Relaxed surfaces of Sc2H2S (P63/mmc)

Miller indices refer to the conventional cell with roughly a = 3.5 Å, c = 12.1 Å. A slab's termination, or an adsorbate's site, needn't be the most stable one. Unless it was free, the lattice is the bulk crystal's, which may come from another functional.

A (10-10) slab (16 H, 8 S and 16 Sc atoms), relaxed in r2SCAN:
40
Lattice="3.4883 0 0 0 11.8766 0 0 0 26.9839" pbc="T T F"
S 0 2.969 7.455
H 1.744 6.58 8.401
H 1.744 11.235 8.401
Sc 1.744 1.376 8.546
Sc 1.744 4.562 8.546
H 0 0.825 9.503
H 0 5.114 9.503
Sc 0 7.088 9.517
Sc 0 10.727 9.517
S 1.744 8.907 10.283
S 1.744 2.969 10.577
H 0 6.678 11.477
H 0 11.137 11.477
Sc 0 1.282 11.571
Sc 0 4.657 11.571
Sc 1.744 7.227 12.447
Sc 1.744 10.588 12.447
H 1.744 0.747 12.54
H 1.744 5.191 12.54
S 0 8.907 13.414
S 0 2.969 13.57
H 1.744 6.686 14.444
H 1.744 11.129 14.444
Sc 1.744 1.289 14.537
Sc 1.744 4.649 14.537
Sc 0 7.22 15.413
Sc 0 10.595 15.413
H 0 0.74 15.507
H 0 5.198 15.507
S 1.744 8.907 16.407
S 1.744 2.969 16.701
Sc 0 1.15 17.467
Sc 0 4.788 17.467
H 0 6.763 17.481
H 0 11.052 17.481
Sc 1.744 7.314 18.438
Sc 1.744 10.501 18.438
H 1.744 0.641 18.583
H 1.744 5.297 18.583
S 0 8.907 19.529

A (10-10) slab (16 H, 8 S and 16 Sc atoms), relaxed in r2SCAN with the first 14 atoms held:
40
Lattice="3.4883 0 0 0 11.8766 0 0 0 25.9769" pbc="T T F"
H 1.744 0.758 11.478
H 1.744 5.18 11.478
Sc 1.744 7.206 11.478
Sc 1.744 10.609 11.478
S 0 2.969 12.485
S 0 8.907 12.485
Sc 1.744 1.268 13.492
Sc 1.744 4.671 13.492
H 1.744 6.697 13.492
H 1.744 11.118 13.492
H 0 0.758 14.499
H 0 5.18 14.499
Sc 0 7.206 14.499
Sc 0 10.609 14.499
H 1.744 6.656 7.387
H 1.744 11.159 7.387
Sc 1.744 1.307 7.527
Sc 1.744 4.631 7.527
H 0 0.824 8.442
H 0 5.114 8.442
Sc 0 7.089 8.492
Sc 0 10.726 8.492
S 1.744 8.907 9.324
S 1.744 2.969 9.483
Sc 0 1.285 10.499
Sc 0 4.653 10.499
H 0 6.682 10.474
H 0 11.133 10.474
S 1.744 2.969 15.454
S 1.744 8.907 15.451
H 0 6.695 16.556
H 0 11.12 16.556
Sc 0 1.348 16.676
Sc 0 4.59 16.676
Sc 1.744 7.335 17.46
Sc 1.744 10.48 17.46
H 1.744 0.553 17.562
H 1.744 5.386 17.562
S 0 2.969 18.403
S 0 8.907 18.565

A (10-11) slab (16 H, 8 S and 16 Sc atoms), relaxed in r2SCAN with the first 15 atoms held:
40
Lattice="3.4883 0 0 1.7442 12.2548 0 0 0 26.6794" pbc="T T F"
H 1.744 3.779 11.479
S 3.488 1.388 11.91
Sc 1.744 5.742 11.979
H 3.488 9.782 11.967
Sc 3.488 11.746 12.467
Sc 1.744 9.04 12.818
Sc 1.744 2.789 13.305
H 1.744 11.004 13.317
S 3.488 7.143 13.374
H 1.744 4.752 13.805
H 3.488 3.034 14.407
S 1.744 0.643 14.838
Sc 3.488 4.998 14.906
H 1.744 9.037 14.895
Sc 1.744 11.001 15.394
Sc 1.744 4.277 7.586
H 1.744 6.244 7.947
H 3.488 4.462 8.595
S 1.744 2.091 8.872
H 1.744 10.577 8.98
Sc 3.488 6.368 9.059
Sc 3.488 0.245 9.594
Sc 3.488 9.853 9.947
S 1.744 7.917 10.336
Sc 3.488 3.493 10.377
H 3.488 11.779 10.371
H 3.488 5.464 10.878
Sc 3.488 8.305 15.695
S 1.744 6.42 16.248
H 3.488 10.235 16.196
Sc 3.488 2.024 16.325
H 3.488 4.003 16.775
H 1.744 2.431 17.429
Sc 1.744 4.393 17.818
H 3.488 8.31 17.806
S 1.744 12.061 17.781
Sc 3.488 10.288 18.207
Sc 1.744 7.516 18.573
H 1.744 9.448 19.196
S 3.488 5.701 19.251

A (20-21) slab (28 H, 14 S and 28 Sc atoms), relaxed in r2SCAN with the first 29 atoms held:
70
Lattice="3.4883 0 0 1.7442 23.9445 0 0 0 26.4229" pbc="T T F"
H 3.488 10.521 11.26
H 1.744 4.503 11.51
Sc 3.488 12.531 11.516
S 1.744 20.237 11.481
Sc 1.744 6.513 11.766
Sc 3.488 15.907 11.945
S 3.488 2.183 12.23
Sc 1.744 9.889 12.195
H 3.488 17.917 12.201
H 1.744 11.899 12.451
H 3.488 22.303 12.759
Sc 1.744 0.368 13.014
S 3.488 8.074 12.979
H 1.744 16.285 13.008
Sc 1.744 18.295 13.264
Sc 1.744 3.744 13.444
H 1.744 5.754 13.699
S 3.488 13.965 13.728
Sc 1.744 21.671 13.693
H 1.744 23.68 13.949
H 1.744 10.14 14.257
H 3.488 4.122 14.507
Sc 1.744 12.15 14.513
S 3.488 19.856 14.478
Sc 3.488 6.132 14.762
Sc 1.744 15.526 14.942
S 1.744 1.802 15.227
Sc 3.488 9.508 15.192
H 1.744 17.535 15.198
Sc 1.744 4.518 7.601
H 1.744 6.514 7.709
S 3.488 14.756 7.693
H 1.744 11.01 8.197
Sc 1.744 13.014 8.544
H 3.488 4.831 8.572
Sc 3.488 6.782 8.795
Sc 1.744 16.212 8.969
S 1.744 2.496 9.131
H 1.744 18.245 9.145
Sc 3.488 10.376 9.247
H 3.488 12.345 9.423
H 1.744 22.71 9.717
S 1.744 8.491 9.854
H 3.488 16.646 9.976
Sc 3.488 0.759 10.099
Sc 3.488 18.599 10.33
Sc 3.488 4.077 10.459
H 3.488 6.103 10.707
S 1.744 14.346 10.761
Sc 3.488 22.086 10.77
H 1.744 0.116 10.931
H 3.488 11.487 15.408
H 1.744 21.897 15.79
S 1.744 7.702 15.942
Sc 1.744 23.879 15.929
H 3.488 16.037 16.017
Sc 3.488 18.022 16.223
Sc 3.488 3.445 16.385
H 3.488 5.405 16.738
S 1.744 13.504 16.735
Sc 3.488 21.211 16.651
H 3.488 23.229 16.993
H 3.488 9.782 17.268
Sc 3.488 11.804 17.394
S 1.744 19.463 17.514
H 1.744 3.815 17.566
Sc 1.744 5.855 17.745
Sc 1.744 9.075 18.116
H 1.744 11.082 18.489
S 3.488 7.35 18.994

A (10-12) slab (16 H, 8 S and 16 Sc atoms), relaxed in r2SCAN:
40
Lattice="3.4883 0 0 0 13.3251 0 0 0 25.0247" pbc="T T F"
Sc 1.744 3.604 7.591
H 0 10.892 7.666
H 1.744 5.425 8.314
S 1.744 1.209 8.402
S 0 8.049 8.448
Sc 1.744 9.867 8.438
H 0 3.656 8.614
Sc 0 12.587 8.75
Sc 0 5.542 9.348
H 1.744 11.685 9.312
Sc 0 2.294 10.143
H 1.744 9.487 10.42
H 0 4.146 10.988
Sc 0 8.552 11.004
S 1.744 6.566 11.099
S 0 13.217 11.24
H 1.744 2.299 11.28
Sc 1.744 11.249 11.374
H 0 10.336 11.996
Sc 1.744 4.128 12.12
Sc 1.744 0.979 12.904
H 0 8.095 13.029
H 1.744 2.807 13.744
Sc 1.744 7.182 13.651
S 0 5.214 13.784
S 1.744 11.866 13.925
H 0 0.961 14.037
Sc 0 9.88 14.02
H 1.744 8.945 14.605
Sc 0 2.813 14.881
H 1.744 6.746 15.712
Sc 0 12.889 15.677
Sc 0 5.844 16.275
H 0 1.451 16.41
S 1.744 3.897 16.622
Sc 1.744 8.564 16.586
S 0 10.382 16.577
H 1.744 13.006 16.711
Sc 1.744 1.503 17.434
H 0 7.539 17.359
